Relaxed surfaces of UHf3C4 (Cmmm)

Miller indices refer to the conventional cell with roughly a = 9.4 Å, b = 6.6 Å, c = 3.3 Å. A slab's termination, or an adsorbate's site, needn't be the most stable one. Unless it was free, the lattice is the bulk crystal's, which may come from another functional.

A (021) slab (20 C, 15 Hf and 5 U atoms), relaxed in PBEsol:
40
Lattice="6.6328 0 0 0.0176 6.6328 0 0 0 24.8533" pbc="T T F"
U 3.373 3.364 7.604
C 4.986 1.725 7.742
C 1.738 4.981 7.742
Hf 0.009 0.009 7.839
C 1.725 1.721 7.822
C 5.014 5 7.77
Hf 3.377 0.015 7.904
Hf 0.024 3.377 7.904
C 0.013 0.013 10.024
C 3.359 3.351 10.019
C 3.354 0.045 10.072
U 1.696 1.691 10.114
Hf 4.996 1.721 10.118
C 0.054 3.354 10.072
Hf 1.735 4.992 10.118
Hf 5.013 5 10.103
U 0.066 0.065 12.427
Hf 3.382 0.065 12.427
C 5.053 1.716 12.427
Hf 0.074 3.382 12.427
Hf 3.391 3.382 12.427
C 1.729 5.048 12.427
C 5.039 5.026 12.378
C 1.743 1.738 12.476
Hf 5.047 1.772 14.735
Hf 1.786 5.042 14.735
U 5.086 5.073 14.739
C 0.119 0.118 14.829
C 3.41 0.086 14.782
Hf 1.769 1.764 14.75
C 0.095 3.41 14.782
C 3.422 3.413 14.835
Hf 3.387 0.116 16.949
Hf 0.125 3.387 16.949
Hf 0.122 0.122 17.014
C 5.056 5.043 17.031
C 1.768 1.763 17.083
C 5.044 1.783 17.112
C 1.796 5.039 17.112
U 3.409 3.4 17.25

A (100) slab (12 C, 9 Hf and 3 U atoms), relaxed in PBEsol with the first 8 atoms held:
24
Lattice="3.3044 0 0 0 6.6743 0 0 0 27.1543" pbc="T T F"
C 0 0 12.443
Hf 1.652 1.669 12.418
C 0 3.337 12.394
Hf 1.652 5.006 12.418
U 0 0 14.76
C 1.652 1.698 14.76
Hf 0 3.337 14.76
C 1.652 4.976 14.76
C 0 0 7.732
Hf 1.652 1.607 7.828
C 0 3.337 7.839
Hf 1.652 5.068 7.828
Hf 0 0 10.117
C 1.652 1.628 10.052
U 0 3.337 10.085
C 1.652 5.046 10.052
C 0 0 17.087
Hf 1.652 1.707 17.075
Hf 1.652 4.967 17.075
C 0 3.337 17.187
Hf 0 0 19.256
C 1.652 1.666 19.387
C 1.652 5.009 19.387
U 0 3.337 19.517
